Relaxed structures from a DFT study of the etch step *In + *OH + HCl(g) + H2O(g) → *In-Cl + H2O(g) + H2O(g) (HCl turning OH into H2O, with H2O as the proton's relay, with its Cl going to In) on amorphous InGaZnO4 with 6.9 OH per nm²

They can include metastable forms and reference structures, such as a clean host or a free molecule. Learned potentials proposed many of the starting structures, and made any amorphous part.

A slab (ClGa12H17In12O56Zn12), relaxed in r2SCAN+rVV10 with the first 49 atoms held:
110
Lattice="10.829 0 0 0.3179 10.7511 0 0 0 27.5" pbc="T T F"
H 6.159 1.301 6.038
H 9.985 6.903 6
O 6.706 1.677 6.732
H 1.831 8.44 6.737
O 10.09 6.826 6.95
O 8.868 9.608 7.05
H 6.772 5.285 7.134
O 2.513 8.651 7.381
H 3.297 10.146 7.561
Zn 3.717 7.121 7.902
Zn 6.086 3.032 8.03
O 6.423 4.947 7.963
O 2.601 5.678 8.016
In 7.698 0.346 8.124
Zn 0.766 6.134 8.088
Ga 9.493 8.29 8.071
O 3.888 10.652 8.162
O 5.386 7.717 8.442
O 4.489 2.702 9.114
O 0.259 7.92 9.051
O 1.716 3.176 9.243
Zn 1.709 9.127 9.236
Ga 4.83 9.322 9.173
O 7.258 2.042 9.269
In 2.622 1.39 9.402
H 9.552 5.044 9.396
O 10.501 5.272 9.447
O 6.345 10.305 9.376
O 8.415 7.617 9.45
In 3.377 4.463 9.578
In 6.727 6.307 9.645
O 9.246 10.389 9.787
O 0.994 0.127 9.881
O 3.435 8.629 10.243
In 5.629 1.426 10.6
O 8.09 4.944 10.619
O 4.987 5.459 10.582
Ga 10.218 0.599 10.681
O 9.913 2.411 10.734
Zn 8.079 2.971 10.749
In 10.23 7.105 10.838
In 7.68 9.351 10.783
In 0.573 3.853 10.89
O 3.678 0.929 11.12
O 2.184 5.177 11.183
Zn 4.381 7.154 11.381
O 6.287 7.765 11.385
O 6.467 2.804 11.964
Zn 2.419 8.977 11.968
O 0.553 8.514 11.885
O 6.583 0.073 11.975
O 1.532 2.36 12.122
O 10.398 5.537 12.21
Zn 5.673 4.567 12.289
Ga 8.678 4.979 12.439
O 9.957 0.341 12.524
O 8.752 8.31 12.491
Ga 2.891 1.192 12.866
O 3.319 7.331 12.906
Ga 7.083 7.531 13.063
Ga 10.273 9.339 13.102
O 8.903 3.297 13.194
O 7.171 5.709 13.199
In 2.34 5.439 13.265
O 3.048 10.112 13.32
In 10.739 2.173 13.447
In 6.542 1.261 13.606
O 4.269 4.604 13.658
O 4.45 1.662 13.871
O 6.016 8.409 14.238
Zn 4.099 8.632 14.172
O 1.604 1.327 14.454
O 1.009 4.075 14.524
O 1.285 6.64 14.726
Ga 4.732 3.245 14.779
O 10.748 9.612 14.863
O 6.605 2.952 15.012
Ga 8.395 3.42 15.006
O 7.746 10.745 15.048
H 1.82 7.285 15.236
Zn 1.867 10.295 15.211
O 9.115 5.071 15.377
O 9.715 2.161 15.458
Ga 0.168 5.397 15.609
Zn 9.197 0.35 15.743
O 2.89 8.702 15.741
Ga 6.884 9.227 15.658
In 1.535 2.58 16.085
O 8.189 7.997 16.062
O 3.611 3.168 16.265
Zn 10.18 8.484 16.347
H 3.479 8.87 16.493
Ga 8.536 6.309 16.696
O 5.519 9.519 16.823
O 10.386 6.686 16.923
O 1.413 0.709 17.023
H 3.936 3.615 17.08
H 5.481 10.427 17.134
O 0.788 4.257 17.208
O 10.009 10.158 17.403
H 0.619 0.478 17.527
H 1.706 5.433 17.719
H 10.887 4.125 17.825
O 2.393 6.167 17.835
O 7.711 5.293 17.89
H 6.784 5.466 18.099
H 9.356 10.123 18.107
H 3.382 5.66 18.292
H 1.996 6.882 18.345
Cl 4.594 4.788 18.703

A slab (ClGa12H17In12O56Zn12), relaxed in r2SCAN+rVV10 with the first 49 atoms held:
110
Lattice="10.829 0 0 0.3179 10.7511 0 0 0 27.5" pbc="T T F"
H 6.159 1.301 6.038
H 9.985 6.903 6
O 6.706 1.677 6.732
H 1.831 8.44 6.737
O 10.09 6.826 6.95
O 8.868 9.608 7.05
H 6.772 5.285 7.134
O 2.513 8.651 7.381
H 3.297 10.146 7.561
Zn 3.717 7.121 7.902
Zn 6.086 3.032 8.03
O 6.423 4.947 7.963
O 2.601 5.678 8.016
In 7.698 0.346 8.124
Zn 0.766 6.134 8.088
Ga 9.493 8.29 8.071
O 3.888 10.652 8.162
O 5.386 7.717 8.442
O 4.489 2.702 9.114
O 0.259 7.92 9.051
O 1.716 3.176 9.243
Zn 1.709 9.127 9.236
Ga 4.83 9.322 9.173
O 7.258 2.042 9.269
In 2.622 1.39 9.402
H 9.552 5.044 9.396
O 10.501 5.272 9.447
O 6.345 10.305 9.376
O 8.415 7.617 9.45
In 3.377 4.463 9.578
In 6.727 6.307 9.645
O 9.246 10.389 9.787
O 0.994 0.127 9.881
O 3.435 8.629 10.243
In 5.629 1.426 10.6
O 8.09 4.944 10.619
O 4.987 5.459 10.582
Ga 10.218 0.599 10.681
O 9.913 2.411 10.734
Zn 8.079 2.971 10.749
In 10.23 7.105 10.838
In 7.68 9.351 10.783
In 0.573 3.853 10.89
O 3.678 0.929 11.12
O 2.184 5.177 11.183
Zn 4.381 7.154 11.381
O 6.287 7.765 11.385
O 6.467 2.804 11.964
Zn 2.419 8.977 11.968
O 0.569 8.501 11.881
O 6.601 0.081 11.975
O 1.531 2.352 12.116
O 10.402 5.537 12.213
Zn 5.679 4.584 12.282
Ga 8.678 4.984 12.436
O 8.774 8.324 12.42
O 9.956 0.342 12.519
Ga 2.883 1.193 12.863
O 3.291 7.32 12.9
Ga 7.133 7.557 13.105
Ga 10.28 9.335 13.074
O 8.899 3.291 13.17
O 7.177 5.722 13.207
In 2.283 5.443 13.275
O 3.022 10.115 13.33
In 10.745 2.172 13.445
In 6.515 1.252 13.594
O 4.247 4.62 13.641
O 4.436 1.656 13.881
O 5.98 8.541 14.144
Zn 4.078 8.616 14.151
O 1.623 1.35 14.464
O 0.964 4.068 14.527
Ga 4.725 3.269 14.74
O 1.277 6.612 14.804
O 10.771 9.644 14.825
O 6.584 2.929 15.011
Ga 8.384 3.351 14.972
O 7.289 0.092 15.21
Zn 1.86 10.307 15.188
H 1.824 7.287 15.262
O 8.341 7.9 15.307
O 9.695 2.09 15.418
O 9.107 4.934 15.471
Ga 6.986 9.134 15.579
Ga 0.174 5.362 15.731
O 2.876 8.691 15.722
Zn 9.172 0.306 15.755
In 1.501 2.588 16.098
Zn 10.238 8.409 16.2
O 3.639 3.084 16.258
Ga 8.417 6.38 16.403
H 6.166 0.975 16.575
H 3.317 8.715 16.578
H 4.664 1.273 16.79
O 10.226 6.678 16.908
O 1.421 0.692 17.002
H 3.935 3.528 17.073
O 6.117 8.878 17.142
O 0.912 4.291 17.166
O 5.463 0.985 17.258
O 9.87 9.997 17.338
O 6.98 6.04 17.385
H 5.876 9.724 17.541
H 0.714 0.455 17.615
H 6.514 6.868 17.573
H 0.507 4.369 18.034
H 9.209 9.904 18.03
H 5.438 2.265 18.328
Cl 5.124 3.349 19.035

A slab (ClGa12H17In12O56Zn12), relaxed in r2SCAN+rVV10 with the first 49 atoms held:
110
Lattice="10.829 0 0 0.3179 10.7511 0 0 0 27.5" pbc="T T F"
H 6.159 1.301 6.038
H 9.985 6.903 6
O 6.706 1.677 6.732
H 1.831 8.44 6.737
O 10.09 6.826 6.95
O 8.868 9.608 7.05
H 6.772 5.285 7.134
O 2.513 8.651 7.381
H 3.297 10.146 7.561
Zn 3.717 7.121 7.902
Zn 6.086 3.032 8.03
O 6.423 4.947 7.963
O 2.601 5.678 8.016
In 7.698 0.346 8.124
Zn 0.766 6.134 8.088
Ga 9.493 8.29 8.071
O 3.888 10.652 8.162
O 5.386 7.717 8.442
O 4.489 2.702 9.114
O 0.259 7.92 9.051
O 1.716 3.176 9.243
Zn 1.709 9.127 9.236
Ga 4.83 9.322 9.173
O 7.258 2.042 9.269
In 2.622 1.39 9.402
H 9.552 5.044 9.396
O 10.501 5.272 9.447
O 6.345 10.305 9.376
O 8.415 7.617 9.45
In 3.377 4.463 9.578
In 6.727 6.307 9.645
O 9.246 10.389 9.787
O 0.994 0.127 9.881
O 3.435 8.629 10.243
In 5.629 1.426 10.6
O 8.09 4.944 10.619
O 4.987 5.459 10.582
Ga 10.218 0.599 10.681
O 9.913 2.411 10.734
Zn 8.079 2.971 10.749
In 10.23 7.105 10.838
In 7.68 9.351 10.783
In 0.573 3.853 10.89
O 3.678 0.929 11.12
O 2.184 5.177 11.183
Zn 4.381 7.154 11.381
O 6.287 7.765 11.385
O 6.467 2.804 11.964
Zn 2.419 8.977 11.968
O 0.567 8.5 11.89
O 6.577 0.076 11.964
O 1.532 2.37 12.13
O 10.4 5.537 12.22
Zn 5.682 4.58 12.275
Ga 8.676 4.981 12.433
O 8.774 8.324 12.421
O 9.965 0.339 12.517
Ga 2.887 1.197 12.86
O 3.298 7.324 12.903
Ga 7.138 7.551 13.111
Ga 10.273 9.339 13.085
O 8.908 3.295 13.18
O 7.177 5.715 13.208
In 2.314 5.439 13.268
O 3.038 10.112 13.329
In 10.738 2.157 13.451
In 6.513 1.247 13.594
O 4.255 4.609 13.627
O 4.432 1.663 13.884
Zn 4.098 8.62 14.141
O 5.991 8.527 14.175
O 1.61 1.33 14.452
O 0.992 4.062 14.553
Ga 4.737 3.271 14.748
O 1.308 6.587 14.808
O 10.805 9.628 14.832
O 7.455 0.044 15.026
O 6.58 2.929 15.018
Ga 8.374 3.325 14.974
Zn 1.879 10.284 15.168
H 1.833 7.286 15.257
O 8.338 7.838 15.273
O 9.71 2.108 15.435
O 9.093 4.901 15.52
Ga 7.076 9.182 15.526
Ga 10.986 5.352 15.683
O 2.895 8.674 15.723
Zn 9.238 0.332 15.829
In 1.599 2.585 16.076
O 3.616 3.337 16.241
Zn 10.224 8.398 16.176
Ga 8.43 6.375 16.423
H 3.331 8.685 16.581
O 1.294 0.71 16.943
O 10.263 6.661 16.886
H 3.969 3.06 17.108
O 6.328 9.047 17.177
O 0.73 4.196 17.255
O 9.633 9.881 17.334
O 7.073 6.092 17.535
H 6.088 9.893 17.564
H 10.755 3.946 17.727
H 6.61 6.927 17.691
H 8.821 9.726 17.827
H 1.516 0.575 17.869
H 1.684 4.833 18.242
O 2.459 5.059 18.882
Cl 3.311 2.451 19.136
H 2.885 3.983 19.086
H 2.091 5.425 19.695

A slab (ClGa12H13In12O54Zn12), relaxed in r2SCAN+rVV10 with the first 49 atoms held:
104
Lattice="10.829 0 0 0.3179 10.7511 0 0 0 27.5" pbc="T T F"
H 6.159 1.301 6.038
H 9.985 6.903 6
O 6.706 1.677 6.732
H 1.831 8.44 6.737
O 10.09 6.826 6.95
O 8.868 9.608 7.05
H 6.772 5.285 7.134
O 2.513 8.651 7.381
H 3.297 10.146 7.561
Zn 3.717 7.121 7.902
Zn 6.086 3.032 8.03
O 6.423 4.947 7.963
O 2.601 5.678 8.016
In 7.698 0.346 8.124
Zn 0.766 6.134 8.088
Ga 9.493 8.29 8.071
O 3.888 10.652 8.162
O 5.386 7.717 8.442
O 4.489 2.702 9.114
O 0.259 7.92 9.051
O 1.716 3.176 9.243
Zn 1.709 9.127 9.236
Ga 4.83 9.322 9.173
O 7.258 2.042 9.269
In 2.622 1.39 9.402
H 9.552 5.044 9.396
O 10.501 5.272 9.447
O 6.345 10.305 9.376
O 8.415 7.617 9.45
In 3.377 4.463 9.578
In 6.727 6.307 9.645
O 9.246 10.389 9.787
O 0.994 0.127 9.881
O 3.435 8.629 10.243
In 5.629 1.426 10.6
O 8.09 4.944 10.619
O 4.987 5.459 10.582
Ga 10.218 0.599 10.681
O 9.913 2.411 10.734
Zn 8.079 2.971 10.749
In 10.23 7.105 10.838
In 7.68 9.351 10.783
In 0.573 3.853 10.89
O 3.678 0.929 11.12
O 2.184 5.177 11.183
Zn 4.381 7.154 11.381
O 6.287 7.765 11.385
O 6.467 2.804 11.964
Zn 2.419 8.977 11.968
O 0.569 8.5 11.894
O 6.579 0.081 11.961
O 1.536 2.364 12.173
O 10.404 5.534 12.214
Zn 5.688 4.592 12.274
Ga 8.68 4.977 12.436
O 8.779 8.327 12.397
O 9.992 0.345 12.523
Ga 2.898 1.218 12.856
O 3.283 7.334 12.901
Ga 7.153 7.558 13.139
Ga 10.259 9.34 13.072
O 8.908 3.278 13.16
O 7.177 5.716 13.2
In 2.284 5.448 13.27
O 3.01 10.14 13.318
In 10.748 2.163 13.491
In 6.503 1.262 13.583
O 4.253 4.642 13.628
O 4.416 1.686 13.892
Zn 4.078 8.61 14.149
O 5.958 8.568 14.136
O 0.974 4.08 14.528
O 1.6 1.335 14.58
Ga 4.749 3.297 14.737
O 1.259 6.625 14.793
O 10.772 9.63 14.829
O 7.418 0.06 15.017
O 6.582 2.941 14.999
Ga 8.373 3.33 14.957
Zn 1.843 10.237 15.021
O 8.275 7.833 15.145
H 1.796 7.297 15.26
O 9.694 2.107 15.437
O 9.096 4.918 15.435
Ga 7.046 9.194 15.497
Ga 10.978 5.38 15.713
O 2.86 8.706 15.714
Zn 9.172 0.357 15.843
In 1.601 2.687 16.117
Zn 10.18 8.402 16.166
O 3.691 3.289 16.279
Ga 8.357 6.365 16.307
H 3.249 8.802 16.589
H 3.835 4.029 16.878
O 10.144 6.682 16.868
O 0.966 4.405 17.163
O 6.356 9.022 17.167
O 6.887 6.045 17.261
O 9.531 9.866 17.295
H 6.486 6.889 17.513
H 6.051 9.851 17.547
Cl 1.419 0.811 17.646
H 8.724 9.711 17.796
H 0.5 4.42 18.005
